Relaxed structures: amorphous SiO2/HfO2 with an oxide layer of 75% Cs and 25% Ba

Each slab has the added oxide between SiO2 below and HfO2 above. Learned potentials melted, quenched and relaxed it. DFT then relaxed only its middle, for up to 12 steps.

A slab (Ba2Cs6Hf24O101Si24), relaxed in r2SCAN:
157
Lattice="10.5 0 0 0 10.5 0 0 0 30" pbc="T T F"
O 8.751 1.072 5.05
O 0.899 1.515 5.167
O 9.747 3.645 5.257
O 7.981 8.925 5.327
O 6.188 0.344 5.528
O 9.071 6.394 5.534
O 3.649 1.097 5.582
Si 9.928 2.061 5.638
Si 7.746 10.481 5.767
O 7.373 4.471 5.906
Si 8.949 4.845 6.039
Si 2.13 1.106 6.165
Si 8.864 7.868 6.209
O 10.311 8.581 6.288
Si 5.07 1.144 6.38
O 5.533 2.681 6.546
O 1.906 10.106 6.742
Si 6.373 3.944 7.057
O 9.815 1.931 7.266
O 2.064 2.247 7.298
O 8.029 0.079 7.373
O 5.334 5.141 7.398
Si 0.784 9.171 7.425
O 9.45 4.824 7.596
O 8.181 7.773 7.694
O 4.922 0.519 7.88
O 1.421 7.861 8.111
Si 9.256 0.728 8.205
O 7.304 3.575 8.35
O 10.433 10.126 8.437
O 3.167 4.187 8.547
Si 4.35 5.271 8.666
O 3.718 6.763 8.746
Si 2.384 2.801 8.762
Si 8.545 4.482 8.9
Si 2.308 7.334 9.309
Si 8.05 7.473 9.31
Si 4.668 0.87 9.459
O 8.094 5.882 9.506
O 3.291 1.73 9.563
O 1.096 3.039 9.643
O 8.788 1.197 9.657
O 5.311 5.338 9.96
O 6.606 7.722 10.053
O 2.387 8.701 10.145
O 5.848 1.683 10.182
O 9.281 3.863 10.185
O 1.667 6.173 10.247
O 9.177 8.212 10.201
O 4.512 10.066 10.395
Si 5.639 6.67 10.845
Si 0.141 3.363 10.868
Si 3.596 9 11.143
Si 8.889 1.202 11.275
O 4.403 7.615 11.292
O 10.27 2.014 11.694
Si 1.973 5.589 11.736
Si 6.064 1.933 11.809
Si 9.333 8.655 11.803
O 0.812 4.421 11.911
O 3.403 4.862 11.852
O 8.854 10.229 11.873
O 7.707 2.046 11.957
O 5.594 3.456 12.067
O 0.41 8.769 12.207
O 5.903 5.968 12.302
O 2.942 9.252 12.605
Si 4.837 4.723 12.694
O 5.414 0.952 12.845
O 8.512 7.794 12.825
O 1.874 6.726 12.869
Si 1.638 8.349 13.186
Cs 2.622 1.908 13.499
Cs 8.586 5.087 13.524
Cs 5.917 8.732 13.869
O 4.538 4.555 14.223
O 1.505 8.592 14.728
Cs 6.31 2.523 15.415
Cs 9.351 9.223 15.47
O 5.573 6.885 15.988
Ba 3.355 5.692 16.188
O 2.404 2.546 16.354
O 8.161 4.873 16.511
O 0.792 4.959 16.751
Cs 2.624 10.22 16.998
Hf 6.645 6.052 17.297
O 8.453 7.29 17.407
O 5.497 4.352 17.513
Hf 9.65 5.523 17.672
Hf 1.562 3.328 17.843
O 6.248 7.66 18.716
O 0.643 1.832 18.834
O 4.119 1.447 18.892
O 3.105 4.032 18.936
Hf 5.019 3.201 19.044
O 10.346 4.277 19.102
O 3.492 6.64 19.074
O 10.215 6.985 19.124
O 7.678 5.535 19.324
Hf 8.182 7.711 19.431
O 6.993 2.66 19.735
Hf 4.636 8.112 19.827
O 8.233 9.673 19.808
O 2.988 9.42 19.915
O 5.532 9.882 20.45
Hf 0.158 2.674 20.606
O 5.135 4.4 20.644
Hf 3.713 0.601 20.672
Hf 7.128 0.696 20.721
Hf 3.281 5.412 20.653
Ba 0.447 9.478 20.68
Hf 0.036 5.728 20.767
Hf 7.266 4.416 20.897
O 1.514 4.248 20.992
O 1.833 1.474 21.219
O 8.998 1.488 21.223
O 1.737 6.826 21.243
O 5.337 1.697 21.327
O 9.171 4.132 21.272
O 5.009 6.933 21.282
O 8.898 7.027 21.267
O 0.083 0.33 22.886
O 3.585 0.325 22.883
O 7.089 0.324 22.884
O 0.091 5.581 22.891
O 3.583 5.573 22.888
O 7.084 5.575 22.886
O 0.086 2.858 23.077
O 3.586 2.851 23.08
O 7.088 2.851 23.079
O 0.088 8.106 23.079
O 3.586 8.1 23.082
O 7.088 8.101 23.08
Hf 1.834 1.74 23.366
Hf 5.335 1.738 23.367
Hf 8.838 1.738 23.369
Hf 1.836 6.988 23.374
Hf 5.336 6.987 23.371
Hf 8.838 6.989 23.37
Hf 0.087 4.324 24.471
Hf 3.585 4.322 24.471
Hf 7.087 4.322 24.469
Hf 0.087 9.576 24.47
Hf 3.587 9.574 24.468
Hf 7.088 9.573 24.469
O 1.835 0.368 24.838
O 5.336 0.366 24.84
O 8.835 0.367 24.844
O 5.335 5.615 24.844
O 8.834 5.616 24.841
O 1.834 3.174 24.895
O 5.337 3.174 24.894
O 8.838 3.175 24.897
O 1.836 5.617 24.85
O 1.836 8.428 24.898
O 5.337 8.425 24.894
O 8.838 8.425 24.897

A slab (Ba2Cs6Hf24O101Si24), relaxed in r2SCAN:
157
Lattice="10.5 0 0 0 10.5 0 0 0 30" pbc="T T F"
O 8.848 3.365 5.136
O 1.021 2.878 5.156
O 9.662 0.844 5.286
O 3.728 3.622 5.321
O 1.872 5.429 5.343
O 8.934 8.699 5.283
O 8.555 5.945 5.365
O 5.6 1.878 5.624
O 6.349 4.383 5.617
Si 10.038 2.383 5.676
Si 2.183 3.877 5.751
Si 7.954 4.515 5.882
O 3.03 7.819 5.97
Si 8.817 10.15 6.018
Si 5.149 3.364 6.069
Si 9.135 7.288 6.085
O 4.617 9.996 6.138
O 7.244 10.468 6.135
Si 1.817 6.752 6.298
O 0.26 7.228 6.262
Si 5.798 0.552 6.514
Si 4.233 8.568 6.805
O 5.679 7.827 7
O 10.024 2.492 7.303
O 2.139 3.711 7.372
O 8.223 7.359 7.444
O 8.171 4.303 7.497
O 9.385 9.998 7.519
O 4.959 3.397 7.697
O 2.187 6.271 7.809
O 5.723 0.973 8.097
Si 9.48 3.697 8.245
Si 6.803 7.678 8.169
O 0.044 4.913 8.348
O 3.749 8.803 8.319
O 1.15 9.013 8.316
Si 1.66 4.864 8.404
Si 4.878 2.193 8.786
Si 10.202 9.527 8.8
O 3.285 1.732 9.077
O 6.522 6.366 9.092
O 6.915 8.957 9.14
Si 2.494 8.881 9.337
O 0.515 0.612 9.417
Si 2.138 0.662 9.524
O 9.024 2.989 9.601
O 1.992 4.49 9.934
O 9.37 8.874 9.988
O 5.598 2.7 10.124
Si 7.104 6.077 10.572
Si 7.777 8.986 10.556
O 8.549 5.324 10.651
O 2.465 8.086 10.656
Si 8.944 3.786 10.997
O 6.033 5.102 11.312
O 7.391 7.515 11.268
Si 6.042 3.468 11.489
Si 1.563 4.035 11.453
O 10.435 3.703 11.616
O 7.503 10.129 11.555
O 2.44 2.691 11.767
O 7.658 3.174 11.826
O 1.939 5.182 12.491
Cs 4.794 9.033 12.542
O 5.039 3.014 12.635
Si 3.508 2.453 13.068
Cs 1.033 8.027 13.221
O 3.557 0.937 13.455
Cs 8.713 1.048 13.701
O 3.015 3.499 14.221
Si 2.167 4.961 14.171
O 3.056 6.207 14.626
Cs 8.311 6.257 14.628
O 0.715 4.744 14.799
O 10.103 8.223 15.975
O 10.274 0.985 16.206
O 7.66 10.211 16.151
Cs 2.807 0.671 16.307
O 6.628 5.408 16.874
Ba 4.369 6.447 16.863
Ba 0.175 3.474 16.969
O 7.46 9.017 17.026
Hf 9.535 9.928 17.015
O 9.348 5.708 17.246
Cs 6.361 2.345 17.475
O 1.746 5.867 17.486
Hf 0.176 7.13 17.551
O 0.883 9.172 17.989
Hf 7.671 5.843 18.389
O 2.231 2.957 18.532
O 5.637 10.474 18.833
O 8.754 0.051 18.874
O 8.932 7.662 18.864
O 4.165 4.624 18.97
O 6.259 7.342 19.007
O 8.127 4.023 19.075
O 3.441 7.471 19.175
Hf 7.093 9.188 19.215
Hf 2.247 5.252 19.347
O 2.863 0.443 19.382
Hf 2.032 8.906 19.649
Si 2.131 1.912 19.744
O 0.924 7.043 19.7
O 0.519 4.395 19.887
O 0.575 1.593 20.078
Hf 4.691 0.342 20.583
O 5.564 2.153 20.577
Hf 9.324 3.916 20.641
Hf 9.612 0.413 20.677
Hf 4.837 7.288 20.692
Hf 9.749 7.578 20.738
Hf 4.792 3.988 20.759
O 0.451 9.301 20.847
O 5.813 9.107 20.905
O 5.903 5.595 20.965
O 2.994 2.373 21.068
O 8.738 5.798 21.103
O 8.394 9.149 21.077
O 8.567 2.091 21.183
O 3.197 5.627 21.175
O 3.292 9.162 21.217
O 4.374 0.434 22.825
O 9.621 0.431 22.806
O 4.372 3.932 22.825
O 9.621 3.926 22.809
O 4.374 7.428 22.824
O 9.622 7.432 22.808
O 1.846 0.43 23.012
O 7.093 0.427 23.009
O 1.847 3.926 23.015
O 7.092 3.929 23.003
O 1.848 7.431 23.014
O 7.093 7.427 23
Hf 2.964 2.178 23.311
Hf 8.21 2.179 23.288
Hf 2.965 5.679 23.308
Hf 8.212 5.678 23.287
Hf 2.962 9.181 23.307
Hf 8.21 9.178 23.286
Hf 0.369 0.428 24.395
Hf 5.629 0.426 24.407
Hf 0.373 3.925 24.397
Hf 5.629 3.928 24.404
Hf 0.373 7.429 24.395
Hf 5.631 7.425 24.402
O 1.521 2.175 24.832
O 4.335 2.182 24.784
O 6.777 2.179 24.82
O 9.579 2.177 24.762
O 1.52 5.678 24.824
O 4.333 5.679 24.784
O 6.778 5.678 24.818
O 9.58 5.679 24.762
O 1.518 9.178 24.828
O 4.333 9.181 24.779
O 6.777 9.172 24.821
O 9.577 9.184 24.761

A slab (Ba2Cs6Hf24O101Si24), relaxed in r2SCAN:
157
Lattice="10.5 0 0 0 10.5 0 0 0 31" pbc="T T F"
O 0.058 4.29 5.496
O 0.013 8.662 5.488
O 9.067 2.102 5.604
O 8.322 10.027 5.566
O 1.52 6.485 5.738
O 8.272 7.332 5.761
O 2.578 8.879 5.827
O 6.614 1.457 5.885
O 2.605 4.09 5.861
O 8.034 4.657 5.958
Si 9.034 8.709 6.137
Si 8.101 0.973 6.24
Si 9.26 3.594 6.165
Si 1.323 4.971 6.235
Si 1.286 8.006 6.216
O 4.25 2.17 6.345
O 4.821 10.1 6.251
O 4.728 7.453 6.382
Si 5.319 1.043 6.741
O 4.949 4.838 6.683
Si 3.943 8.838 6.678
Si 3.852 3.66 6.773
Si 8.076 6.075 6.765
Si 5.199 6.271 7.388
O 6.773 6.34 7.649
O 9.481 3.463 7.782
O 9.29 6.03 7.846
O 1.049 8.034 7.828
O 9.126 8.83 7.762
O 8.233 0.871 7.863
O 1.112 4.947 7.863
O 5.707 0.946 8.331
O 3.523 3.583 8.333
O 3.565 8.89 8.257
Si 10.117 4.784 8.486
O 4.507 6.543 8.835
Si 10.39 8.672 8.764
Si 7.152 0.854 9.082
O 1.491 1.993 9.11
O 0.201 10.182 9.168
Si 3.998 7.958 9.534
Si 2.75 2.978 9.635
O 9.919 7.705 9.943
O 7.137 10.031 9.984
Si 0.763 0.879 10.073
O 7.569 2.046 10.104
O 10.041 4.771 10.057
Cs 6.157 4.589 10.378
O 2.642 8.07 10.448
O 5.377 8.238 10.37
O 2.253 4.235 10.52
O 3.809 2.19 10.606
O 10.123 1.723 10.814
O 1.691 0.042 11.143
Si 6.572 9.077 11.149
Si 8.61 2.001 11.416
Si 9.501 7.748 11.498
Si 1.907 8.975 11.618
Si 9.799 4.742 11.653
O 7.963 8.332 11.668
O 8.676 3.605 11.911
O 9.269 6.237 12.063
O 0.39 8.444 12.112
Si 2.226 4.517 12.164
Si 4.083 2.36 12.266
O 5.734 9.548 12.443
O 8.307 0.982 12.542
O 0.605 4.468 12.523
O 5.375 3.166 12.638
O 3.011 5.768 12.652
O 2.704 3.077 12.821
O 2.98 9.016 12.815
O 3.994 0.896 12.972
Si 4.325 9.853 13.287
Cs 5.543 6.285 13.72
Cs 0.453 1.389 14.1
Cs 6.755 1.135 14.779
O 4.586 9.513 14.798
Cs 4.157 3.657 16.186
Cs 8.995 5.994 16.448
O 9.405 0.679 16.579
O 5.642 6.43 16.781
Ba 3.975 8.277 16.846
O 7.22 3.043 17.038
O 0.058 3.467 16.998
Hf 8.981 2.264 17.486
O 2.463 2.075 18.303
O 6.052 8.591 18.297
Ba 1 10.148 18.37
O 5.233 1.688 18.507
Hf 1.102 3.509 18.717
O 2.314 5.198 18.748
Hf 6.093 6.502 18.692
O 7.574 4.937 18.782
O 10.167 7.845 18.789
O 4.969 4.728 18.871
O 3.972 10.116 18.881
Hf 6.199 10.422 19.018
O 7.724 1.651 19.146
Hf 6.396 3.274 19.102
O 10.266 1.998 19.228
O 2.345 8.124 19.264
O 10.272 4.92 19.406
Hf 1.058 6.606 19.635
O 8.095 9.861 19.65
Hf 3.571 1.555 19.852
O 4.592 6.894 20.108
O 7.641 6.981 20.056
Hf 9.124 0.929 20.505
Hf 3.658 4.909 20.463
Hf 9.057 8.319 20.47
Hf 3.812 8.801 20.498
Hf 8.617 5.21 20.559
O 4.749 3.054 20.741
O 2.083 3.329 20.762
O 2.456 0.291 20.883
O 10.382 9.873 20.872
O 5.501 10.25 20.852
O 7.255 3.648 21.04
O 10.183 6.788 21.202
O 2.155 6.095 21.308
O 7.846 0.968 22.015
O 10.387 1.515 22.14
O 10.047 4.501 22.221
O 2.817 8.806 22.234
O 7.921 5.754 22.361
O 8.093 8.585 22.417
O 4.504 4.968 22.478
O 5.409 8.342 22.559
Hf 1.012 3.137 22.723
Hf 5.996 3.45 22.744
Hf 6.438 10.188 22.826
Hf 1.297 10.292 22.759
O 5.301 1.528 22.899
Hf 0.904 6.399 22.981
O 0.446 8.368 23.095
O 2.325 1.688 23.25
Hf 6.575 6.871 23.506
Hf 8.995 1.373 23.669
O 1.94 4.594 23.73
O 7.629 2.868 23.791
Hf 8.784 4.681 23.886
Hf 3.784 8.508 23.962
Hf 9.168 8.652 24.128
O 6.506 4.944 24.193
O 2.487 6.921 24.188
Hf 3.911 1.278 24.332
O 10.092 3.061 24.312
Hf 3.794 5.181 24.293
O 7.818 10.329 24.335
O 10.316 10.424 24.279
O 9.867 6.341 24.372
O 2.589 10.07 24.492
O 5.102 10.089 24.452
O 4.872 6.894 24.726
O 4.241 3.228 24.807
O 7.634 7.63 24.899

A slab (Ba2Cs6Hf24O101Si24), relaxed in r2SCAN:
157
Lattice="10.5 0 0 0 10.5 0 0 0 30" pbc="T T F"
O 4.976 3.59 5.197
O 7.311 4.863 5.249
O 5.118 6.359 5.257
O 6.064 8.851 5.309
O 5.819 0.955 5.398
O 8.28 0.032 5.53
O 8.697 2.614 5.503
O 0.345 1.408 5.576
O 3.318 1.573 5.675
Si 5.746 4.946 5.713
Si 4.845 2.131 5.949
O 3.46 8.271 5.912
Si 6.719 10.214 5.934
O 9.864 5.05 6.006
Si 5.002 7.804 5.987
Si 9.296 1.217 6.079
Si 8.514 4.124 6.061
Si 1.825 1.175 6.253
O 1.703 10.051 6.259
O 1.164 7.209 6.464
Si 2.095 8.552 6.739
Si 0.31 5.913 7.038
O 5.679 4.941 7.346
O 1.847 2.175 7.541
O 5.481 2.404 7.459
O 7.958 3.794 7.557
O 5.318 7.782 7.587
O 6.62 9.999 7.571
O 9.252 0.925 7.709
O 1.253 4.799 7.771
Si 6.4 3.652 8.03
O 9.771 6.56 8.064
O 2.117 8.838 8.338
Si 1.799 3.466 8.52
Si 5.643 9.071 8.52
O 8.858 8.914 8.738
O 4.357 10.012 8.838
Si 9.075 0.032 9.057
O 3.38 3.958 9.142
Si 9.292 7.46 9.298
Si 2.964 9.457 9.538
O 6.11 3.612 9.57
O 0.869 3.235 9.784
O 7.982 6.653 9.932
O 6.126 8.433 9.897
O 10.388 0.173 9.99
O 7.912 0.638 10.033
Si 4.693 4.304 10.059
O 5.215 5.899 10.108
O 0.084 7.479 10.277
O 2.412 0.259 10.357
Si 6.42 6.92 10.462
O 2.791 8.223 10.619
Si 0.982 0.208 11.155
Ba 9.84 4.596 11.209
Si 1.308 7.8 11.354
Si 7.598 0.691 11.631
O 4.661 3.712 11.569
O 6.283 1.566 11.938
O 7.384 3.986 11.971
O 0.952 9.299 11.993
O 6.444 7.192 12.064
O 7.257 9.691 12.138
O 0.883 1.339 12.325
Si 6.058 3.198 12.398
O 1.46 6.621 12.367
O 8.838 1.162 12.593
O 8.993 7.627 12.712
Si 7.552 8.209 12.755
Cs 4.247 9.699 12.822
Si 10.166 1.68 13.391
Cs 2.755 4.368 13.688
O 10.104 3.249 13.754
O 5.654 3.185 13.94
Cs 7.99 5.281 14.283
O 6.977 8.402 14.29
O 10.375 1.077 14.908
Cs 0.052 8.269 14.936
Cs 6.702 0.945 15.171
O 5.63 6.418 15.625
Si 6.212 7.956 15.632
O 4.818 8.751 15.863
Hf 10.046 2.901 15.997
O 0.515 4.603 16.086
O 8.214 3.037 16.372
O 3.079 5.178 16.652
Hf 3.927 6.922 16.723
Cs 2.655 0.727 16.876
O 2.345 8.076 16.938
O 7.276 8.115 16.86
Ba 6.585 4.604 17.543
Hf 1.474 4.772 17.864
O 0.122 2.992 18.039
O 5.326 2.483 18.315
O 5.147 6.866 18.336
O 0.159 6.463 18.384
O 0.623 9.713 18.467
O 5.971 9.993 18.725
Hf 1.55 7.986 18.751
Hf 6.901 8.059 18.828
O 2.615 3.496 18.936
O 8.749 0.759 19.045
Hf 6.868 1.431 19.06
O 2.588 6.143 19.11
O 7.756 6.208 19.198
O 7.844 3.113 19.566
O 3.297 0.942 19.796
O 8.53 8.516 19.84
Hf 4.089 2.81 19.914
Hf 9.769 2.811 19.864
O 3.186 8.48 19.86
Hf 9.501 6.506 20.046
Hf 9.948 9.995 19.99
Hf 4.228 6.504 20.125
Hf 4.468 9.966 20.145
O 5.036 4.681 20.416
O 10.436 4.664 20.452
O 0.294 1.237 20.642
O 0.398 8.073 20.584
O 5.645 8.075 20.593
O 5.753 1.228 20.66
O 4.327 2.925 22.231
O 9.578 2.921 22.23
O 4.329 6.418 22.225
O 9.576 6.423 22.226
O 4.326 9.935 22.223
O 9.575 9.934 22.222
O 1.602 2.923 22.429
O 6.852 2.92 22.419
O 1.599 6.42 22.423
O 6.85 6.416 22.426
O 1.6 9.925 22.419
O 6.849 9.92 22.423
Hf 0.483 1.173 22.714
Hf 5.733 1.171 22.711
Hf 0.486 4.67 22.717
Hf 5.734 4.667 22.716
Hf 0.487 8.173 22.709
Hf 5.739 8.169 22.713
Hf 3.07 2.922 23.817
Hf 8.317 2.918 23.812
Hf 3.072 6.42 23.808
Hf 8.322 6.417 23.811
Hf 3.071 9.925 23.807
Hf 8.322 9.922 23.808
O 1.918 1.17 24.241
O 4.36 1.173 24.185
O 7.166 1.171 24.237
O 9.609 1.17 24.186
O 1.921 4.674 24.243
O 4.362 4.672 24.189
O 7.169 4.666 24.241
O 9.609 4.672 24.185
O 1.924 8.173 24.231
O 4.363 8.174 24.178
O 7.175 8.168 24.237
O 9.614 8.174 24.179

A slab (Ba2Cs6Hf24O101Si24), relaxed in r2SCAN:
157
Lattice="10.5 0 0 0 10.5 0 0 0 31" pbc="T T F"
O 4.485 0.013 5.076
O 4.401 7.62 5.138
O 4.502 2.638 5.622
O 2.312 8.982 5.716
Si 3.951 9.093 5.674
O 3.802 5.15 5.818
Si 5.057 1.201 6.073
O 6.688 1.162 6.237
O 2.048 3.235 6.45
Si 4.222 6.594 6.419
Si 3.596 3.694 6.466
O 0.42 6.954 6.853
Si 1.615 8.083 6.925
O 8.996 0.065 7.124
O 10.227 4.294 7.075
O 4.698 9.013 7.138
O 5.656 6.439 7.161
O 2.917 7.122 7.334
O 8.428 6.353 7.351
Si 7.608 0.792 7.554
O 4.47 0.941 7.59
Si 0.862 3.185 7.55
Si 9.959 5.845 7.591
O 0.477 1.61 7.733
O 0.916 9.347 7.726
Si 10.395 0.1 7.987
O 4.059 3.789 8.014
Si 6.963 6.134 8.053
O 6.933 4.547 8.344
Si 5.059 10.08 8.286
O 8.03 2.126 8.425
O 6.671 10.283 8.452
O 1.39 3.783 8.977
O 0.042 6.114 9.073
Si 7.109 3.21 9.248
O 6.927 7 9.407
O 5.683 2.517 9.539
Si 4.221 3.246 9.523
O 9.887 10.341 9.514
O 4.562 9.45 9.709
Si 0.729 4.914 9.918
O 3.145 2.183 9.988
O 9.864 4.313 10.485
O 4.234 4.452 10.602
O 3.926 6.924 10.658
O 7.567 3.526 10.795
Si 7.399 7.381 10.896
O 8.625 8.427 10.914
Si 9.864 9.508 10.887
O 1.873 0.403 11.044
O 1.771 5.506 10.959
Si 4.511 8.382 10.952
O 0.75 8.671 11.216
Si 3.344 5.57 11.371
Si 2.546 1.836 11.481
Si 8.667 4.487 11.509
O 6.061 8.132 11.536
O 7.982 6.006 11.655
O 1.226 2.819 11.78
O 3.438 8.998 12.036
Si 1.905 9.601 11.96
O 9.611 0.049 12.1
Cs 6.31 1.121 12.493
O 3.605 1.74 12.619
O 9.367 3.932 12.872
O 3.408 5.453 12.967
Si 0.385 3.172 13.129
O 1.308 9.943 13.437
Si 10.294 0.176 13.63
O 0.011 1.785 13.885
Ba 9.759 7.334 13.851
O 1.242 4.155 14.05
Si 2.416 5.311 14.367
O 1.671 6.701 14.555
O 9.414 9.925 14.666
Cs 3.807 8.572 15.084
O 3.358 4.803 15.568
O 8.606 6.859 15.678
Cs 6.851 4.787 16.063
Cs 3.103 1.688 16.944
Cs 9.954 2.892 16.968
Cs 7.437 9.6 17.073
Ba 10.441 7.161 17.388
O 3.625 7.081 17.489
O 1.342 4.914 17.706
Hf 3.31 5.15 17.659
O 1.41 9.491 17.764
O 5.048 4.223 18.052
O 4.531 9.979 18.137
Hf 3.159 8.743 18.557
O 9.236 0.98 18.79
O 9.572 5.008 18.923
O 1.296 1.629 19.247
O 9.505 8.728 19.195
O 7.354 3.261 19.324
Hf 0.356 10.306 19.393
O 2.939 4.035 19.475
O 4.23 1.64 19.618
O 1.795 6.823 19.655
Hf 0.983 5.037 19.808
Hf 5.274 3.471 19.945
O 6.96 10.285 19.941
O 2.24 9.632 20.204
Hf 8.113 1.583 20.316
O 7.412 6.889 20.294
O 4.439 8.379 20.309
Hf 8.299 4.915 20.43
Hf 5.012 0.029 20.578
Hf 2.501 2.157 20.722
Hf 8.167 8.761 20.708
O 6.2 4.878 21.078
O 6.189 1.934 21.205
O 9.976 5.716 21.328
Hf 2.543 7.864 21.335
O 9.382 10.484 21.293
O 9.061 3.07 21.387
O 1.404 3.876 21.504
Hf 5.562 6.881 21.51
O 3.674 6.022 21.563
O 4.045 3.292 21.843
O 3.758 0.698 22.077
O 1.248 1.352 22.115
O 0.874 8.398 22.101
O 6.491 8.735 22.054
O 8.963 8.082 22.462
Hf 0.025 2.9 22.909
O 3.682 8.209 22.933
Hf 2.899 4.664 23.011
Hf 5.525 2.648 23.222
Hf 10.224 6.514 23.275
Hf 10.142 9.816 23.263
O 6.177 6.55 23.361
O 6.276 0.827 23.453
O 1.731 6.197 23.597
Hf 2.634 1.106 23.832
O 9.824 4.531 23.879
Hf 7.497 8.149 23.914
O 9.783 1.363 23.975
O 1.882 3.034 24.005
O 4.516 4.658 24.107
O 1.349 10.161 24.136
O 7.304 3.238 24.17
O 0.262 8.072 24.384
Hf 2.354 8.23 24.388
O 8.439 9.829 24.531
O 8.56 6.571 24.62
O 4.351 1.849 24.656
Hf 8.072 1.487 25.09
Hf 5.158 6.372 25.13
O 3.47 9.963 25.088
Hf 5.39 10.414 25.07
O 5.956 8.442 25.24
Hf 8.196 4.614 25.305
O 3.404 7.103 25.632
O 6.542 5.373 26.104
O 8.795 2.958 26.209
O 6.63 0.795 26.26

A slab (Ba2Cs6Hf24O101Si24), relaxed in r2SCAN:
157
Lattice="10.5 0 0 0 10.5 0 0 0 30" pbc="T T F"
O 0.985 2.749 5.072
O 1.237 5.369 5.199
O 4.037 5.784 5.27
O 2.121 0.061 5.446
O 10.129 0.573 5.447
O 2.299 7.861 5.424
O 9.185 4.072 5.655
Si 2.515 6.272 5.747
Si 1.067 1.28 5.781
O 7.373 2.01 5.834
Si 0.334 4.105 5.769
O 6.572 4.59 5.758
O 6.233 7.219 5.818
O 8.583 8.67 5.751
Si 5.492 5.781 6.084
Si 7.741 3.559 6.285
Si 1.964 9.177 6.321
O 6.373 9.893 6.291
Si 9.562 9.841 6.359
Si 7.108 8.425 6.45
Si 7.122 0.737 6.849
O 0.416 9.106 6.871
O 8.574 0.166 7.376
O 1.441 1.63 7.35
O 0.587 4.054 7.37
O 2.531 6.176 7.364
O 5.068 5.57 7.644
O 2.905 9.26 7.647
O 7.752 3.458 7.941
O 3.155 3.699 7.915
O 7.347 8.009 8.01
O 6.284 1.317 8.105
Si 1.657 3.068 8.086
Si 3.575 5.255 8.199
Si 6.888 2.627 9.018
Si 2.673 8.661 9.128
O 9.702 8.954 9.108
O 1.51 7.51 9.264
Si 8.22 8.312 9.308
O 1.34 2.707 9.603
O 5.874 3.744 9.656
O 4.149 8.415 9.731
O 3.305 5.422 9.815
Si 0.488 8.572 10.002
O 1.716 9.703 10.036
O 7.351 9.389 10.134
Cs 3.897 1.268 10.179
O 8.512 6.985 10.187
O 7.625 1.968 10.262
O 5.89 6.472 10.507
Si 6.126 4.845 10.91
Si 4.889 7.657 10.986
O 9.932 1.216 11.143
Si 0.642 2.414 11.099
O 10.199 3.776 11.167
O 10.493 8.039 11.44
Si 3.348 5.4 11.505
Si 8.429 1.603 11.637
O 7.496 4.597 11.629
Si 9.091 7.205 11.706
Si 7.147 9.393 11.736
O 4.749 4.578 11.791
O 3.708 6.985 11.87
O 5.592 8.85 11.895
O 1.808 1.959 12.047
O 7.505 0.366 12.261
Si 9.267 4.224 12.442
O 2.178 4.901 12.448
O 8.084 8.272 12.439
O 9.272 5.912 12.559
O 8.489 2.729 12.796
Cs 1.912 9.15 13.273
Cs 4.479 2.347 13.626
O 10.367 4.146 13.72
Si 1.309 4.958 14.002
O 1.226 6.497 14.391
Cs 6.304 7.645 14.861
O 2.051 4.071 15.136
O 5.917 0.309 15.684
O 4.511 5.284 15.819
O 8.964 9.772 15.792
Ba 0.621 1.164 15.87
O 2.529 9.703 15.924
Cs 7.44 4.347 16.016
O 3.187 1.846 16.071
Ba 2.745 7.168 16.532
Hf 4.112 0.133 16.633
Hf 3.584 3.803 16.648
Hf 7.611 0.172 16.75
O 8.731 1.931 16.865
O 4.837 8.679 17.079
O 5.326 2.968 17.281
Cs 9.648 7.665 17.62
O 7.337 9.146 18.191
O 2.919 4.442 18.436
O 7.001 6.3 18.448
O 0.085 0.731 18.493
O 4.217 0.784 18.547
Hf 5.694 7.853 18.67
O 7.297 1.03 18.757
Hf 9.165 2.176 18.833
O 3.918 6.921 18.778
Hf 5.742 2.373 19.097
O 10.418 3.726 19.099
O 7.59 3.505 19.239
O 2.092 9.22 19.722
Hf 3.747 5.435 19.988
O 5.275 4.064 20.07
Hf 7.071 5.235 20.114
O 9.235 9.132 20.203
O 5.539 9.19 20.173
Hf 7.494 10.079 20.181
Hf 0.459 10.27 20.184
Hf 3.686 10.349 20.241
Hf 0.216 5.145 20.34
O 1.894 6.129 20.63
O 9.015 6.055 20.576
O 9.028 1.194 20.675
O 5.55 6.487 20.702
O 2.056 1.077 20.752
O 5.431 1.21 20.76
O 0.255 5.154 22.341
O 3.748 5.15 22.339
O 7.257 5.155 22.335
O 0.26 10.401 22.331
O 3.75 10.398 22.337
O 7.259 10.402 22.335
O 0.254 2.429 22.529
O 3.753 2.422 22.537
O 7.256 2.426 22.527
O 0.265 7.676 22.534
O 3.763 7.675 22.534
O 7.262 7.678 22.526
Hf 2.002 1.308 22.82
Hf 5.506 1.311 22.822
Hf 9.007 1.31 22.816
Hf 2.012 6.559 22.827
Hf 5.512 6.561 22.821
Hf 9.012 6.561 22.821
Hf 0.254 3.894 23.922
Hf 3.754 3.893 23.922
Hf 7.257 3.895 23.916
Hf 0.265 9.147 23.918
Hf 3.763 9.144 23.922
Hf 7.265 9.143 23.917
O 2 2.742 24.349
O 5.508 2.746 24.347
O 9.004 2.744 24.345
O 2.006 5.183 24.299
O 5.504 5.185 24.288
O 9.003 5.187 24.294
O 5.518 7.994 24.349
O 9.011 7.994 24.347
O 2.006 10.433 24.292
O 5.508 10.435 24.291
O 9.016 10.435 24.286
O 2.017 7.991 24.354
